Relaxed structures: Cu3Au(111) on Li2CO3(001) (zabuyelite structure)

The metal film is strained to fit the substrate, and the learned potential PET-MAD placed it. DFT then relaxed the substrate's upper half and the film's two nearest planes, with the rest of the film rigid.

The substrate's slab alone (28 C, 56 Li and 84 O atoms), relaxed in r2SCAN+rVV10:
168
Lattice="-2.5435 4.2592 0 -26.235 -12.7777 0 0 0 28.9659" pbc="T T F"
Li -23.057 -10.451 5.521
O -28.571 -8.729 5.5
O -23.733 -8.729 5.5
O -18.895 -8.729 5.5
Li -20.762 -6.192 5.521
Li -15.924 -6.192 5.521
O -16.601 -4.47 5.5
O -11.763 -4.47 5.5
Li -13.63 -1.933 5.521
Li -8.792 -1.933 5.521
O -9.468 -0.21 5.5
O -4.63 -0.21 5.5
Li -6.498 2.327 5.521
Li -1.66 2.327 5.521
C -25.444 -11.879 5.733
O -26.085 -10.774 5.687
C -23.15 -7.619 5.733
C -18.312 -7.619 5.733
O -23.79 -6.515 5.687
O -18.952 -6.515 5.687
O -14.114 -6.515 5.687
C -16.017 -3.36 5.733
C -11.179 -3.36 5.733
O -11.82 -2.256 5.687
O -6.982 -2.256 5.687
C -8.885 0.899 5.733
C -4.047 0.899 5.733
O -4.688 2.003 5.687
O -26.721 -7.61 6.04
O -21.883 -7.61 6.04
O -17.045 -7.61 6.04
O -14.751 -3.35 6.04
O -9.913 -3.35 6.04
O -7.619 0.909 6.04
O -2.781 0.909 6.04
Li -25.472 -9.067 6.153
Li -20.634 -9.067 6.153
Li -18.339 -4.808 6.153
Li -13.501 -4.808 6.153
Li -11.207 -0.548 6.153
Li -6.369 -0.548 6.153
Li -1.531 -0.548 6.153
Li -26.46 -7.447 8.017
Li -21.622 -7.447 8.017
Li -16.784 -7.447 8.017
Li -14.49 -3.188 8.017
Li -9.652 -3.188 8.017
Li -7.358 1.071 8.017
Li -2.52 1.071 8.017
O -25.188 -8.886 8.146
O -20.351 -8.886 8.146
O -18.056 -4.627 8.146
O -13.218 -4.627 8.146
O -10.924 -0.368 8.146
O -6.086 -0.368 8.146
O -1.248 -0.368 8.146
O -23.28 -9.989 8.451
C -23.939 -8.898 8.468
C -19.101 -8.898 8.468
O -20.986 -5.73 8.451
O -16.148 -5.73 8.451
C -16.806 -4.639 8.468
C -11.968 -4.639 8.468
O -13.853 -1.471 8.451
O -9.016 -1.471 8.451
O -4.178 -1.471 8.451
C -9.674 -0.38 8.468
C -4.836 -0.38 8.468
O -1.883 2.788 8.451
C -2.542 3.88 8.468
O -25.651 -12.055 8.811
O -23.356 -7.795 8.811
O -18.518 -7.795 8.811
O -16.224 -3.536 8.811
O -11.386 -3.536 8.811
O -9.091 0.723 8.811
O -4.253 0.723 8.811
Li -26.317 -10.244 8.936
Li -21.479 -10.243 8.936
Li -19.185 -5.984 8.936
Li -14.347 -5.984 8.936
Li -12.053 -1.725 8.936
Li -7.215 -1.725 8.936
Li -4.92 2.534 8.936
Li -25.252 -11.885 10.752
Li -22.957 -7.626 10.752
Li -18.119 -7.626 10.752
Li -15.825 -3.366 10.752
Li -10.987 -3.366 10.752
Li -8.693 0.893 10.752
Li -3.855 0.893 10.752
O -25.918 -10.074 10.878
O -21.08 -10.074 10.878
O -18.786 -5.814 10.878
O -13.948 -5.815 10.878
O -11.654 -1.555 10.878
O -6.816 -1.555 10.878
O -4.521 2.704 10.878
C -25.335 -8.971 11.22
C -20.497 -8.971 11.22
O -25.994 -7.879 11.237
O -21.156 -7.879 11.237
O -16.318 -7.879 11.237
C -18.203 -4.712 11.22
C -13.365 -4.712 11.22
O -14.023 -3.62 11.237
O -9.186 -3.62 11.237
C -11.071 -0.453 11.22
C -6.233 -0.453 11.22
C -1.395 -0.453 11.22
O -6.891 0.639 11.237
O -2.053 0.639 11.237
O -24.086 -8.984 11.544
O -19.248 -8.984 11.544
O -16.953 -4.724 11.544
O -12.115 -4.724 11.544
O -9.821 -0.465 11.544
O -4.983 -0.465 11.544
O -2.689 3.794 11.544
Li -22.813 -10.422 11.672
Li -20.518 -6.163 11.672
Li -15.68 -6.163 11.672
Li -13.386 -1.904 11.672
Li -8.548 -1.904 11.672
Li -6.254 2.356 11.672
Li -1.416 2.356 11.672
Li -23.799 -8.799 13.531
Li -18.962 -8.799 13.531
Li -16.667 -4.54 13.531
Li -11.829 -4.54 13.531
Li -9.535 -0.281 13.531
Li -4.697 -0.281 13.531
Li -2.402 3.979 13.531
O -27.384 -10.255 13.643
O -22.546 -10.255 13.643
O -20.252 -5.996 13.643
O -15.414 -5.996 13.643
O -13.119 -1.737 13.643
O -8.281 -1.737 13.643
O -5.987 2.522 13.643
O -25.478 -11.351 13.995
C -26.119 -10.246 13.953
C -21.281 -10.246 13.953
O -23.183 -7.091 13.995
O -18.345 -7.091 13.995
C -18.987 -5.987 13.953
C -14.149 -5.987 13.953
O -16.051 -2.832 13.995
O -11.213 -2.832 13.995
O -6.375 -2.832 13.995
C -11.855 -1.727 13.953
C -7.017 -1.727 13.953
O -4.081 1.427 13.995
C -4.722 2.532 13.953
O -25.536 -9.137 14.193
O -20.698 -9.137 14.193
Li -26.212 -7.414 14.166
Li -21.374 -7.414 14.166
Li -16.536 -7.414 14.166
O -18.404 -4.878 14.193
O -13.566 -4.878 14.193
Li -14.242 -3.154 14.166
Li -9.404 -3.154 14.166
O -11.271 -0.619 14.193
O -6.434 -0.619 14.193
O -1.596 -0.619 14.193
Li -7.109 1.105 14.166
Li -2.271 1.105 14.166

The strained film alone (24 Au and 72 Cu atoms), relaxed in r2SCAN+rVV10:
96
Lattice="-2.5435 4.2592 0 -26.235 -12.7777 0 0 0 28.9659" pbc="T T F"
Au -23.674 -10.779 16.473
Cu -24.794 -8.555 16.543
Cu -19.574 -7.845 16.543
Au -20.997 -5.81 16.473
Au -15.777 -5.1 16.473
Au -10.557 -4.391 16.473
Cu -16.897 -2.876 16.543
Cu -11.676 -2.166 16.543
Cu -6.456 -1.456 16.543
Au -7.88 0.579 16.473
Au -2.659 1.288 16.473
Cu -3.779 3.513 16.543
Cu -26.283 -11.215 16.554
Cu -27.51 -9.008 16.551
Cu -22.29 -8.298 16.551
Cu -17.07 -7.588 16.551
Cu -23.607 -6.246 16.554
Cu -18.386 -5.536 16.554
Cu -13.166 -4.826 16.554
Cu -14.393 -2.619 16.551
Cu -9.173 -1.909 16.551
Cu -3.952 -1.199 16.551
Cu -10.489 0.143 16.554
Cu -5.269 0.853 16.554
Cu -24.795 -11.757 18.629
Au -26.038 -9.614 18.621
Cu -23.44 -9.257 18.63
Au -20.818 -8.904 18.621
Cu -18.219 -8.547 18.63
Cu -24.75 -7.126 18.648
Cu -22.118 -6.787 18.629
Cu -19.529 -6.417 18.648
Cu -16.898 -6.078 18.629
Cu -14.309 -5.707 18.648
Cu -11.678 -5.368 18.629
Au -18.141 -3.935 18.621
Cu -15.543 -3.578 18.63
Au -12.921 -3.225 18.621
Cu -10.322 -2.868 18.63
Au -7.701 -2.515 18.621
Cu -5.102 -2.158 18.63
Cu -11.632 -0.738 18.648
Cu -9.001 -0.399 18.629
Cu -6.412 -0.028 18.648
Cu -3.78 0.311 18.629
Cu -1.192 0.682 18.648
Au -5.024 2.454 18.621
Cu -2.425 2.811 18.63
Cu -27.231 -10.579 20.752
Cu -24.62 -10.224 20.752
Cu -22.01 -9.869 20.752
Au -28.502 -8.45 20.752
Cu -25.892 -8.095 20.752
Au -23.282 -7.74 20.752
Cu -20.672 -7.385 20.752
Au -18.062 -7.03 20.752
Cu -15.451 -6.675 20.752
Cu -21.943 -5.255 20.752
Cu -19.333 -4.9 20.752
Cu -16.723 -4.545 20.752
Cu -14.113 -4.19 20.752
Cu -11.503 -3.835 20.752
Cu -8.893 -3.48 20.752
Au -15.385 -2.061 20.752
Cu -12.775 -1.706 20.752
Au -10.164 -1.351 20.752
Cu -7.554 -0.996 20.752
Au -4.944 -0.641 20.752
Cu -2.334 -0.286 20.752
Cu -8.826 1.134 20.752
Cu -6.216 1.489 20.752
Cu -3.606 1.844 20.752
Cu -25.937 -11.171 22.897
Au -23.326 -10.816 22.897
Cu -27.208 -9.041 22.897
Cu -24.598 -8.686 22.897
Cu -21.988 -8.331 22.897
Cu -19.378 -7.976 22.897
Cu -16.768 -7.621 22.897
Cu -23.26 -6.202 22.897
Au -20.649 -5.847 22.897
Cu -18.039 -5.492 22.897
Au -15.429 -5.137 22.897
Cu -12.819 -4.782 22.897
Au -10.209 -4.427 22.897
Cu -16.701 -3.007 22.897
Cu -14.091 -2.652 22.897
Cu -11.481 -2.297 22.897
Cu -8.87 -1.942 22.897
Cu -6.26 -1.587 22.897
Cu -3.65 -1.233 22.897
Cu -10.142 0.187 22.897
Au -7.532 0.542 22.897
Cu -4.922 0.897 22.897
Au -2.312 1.252 22.897
Cu -3.583 3.382 22.897
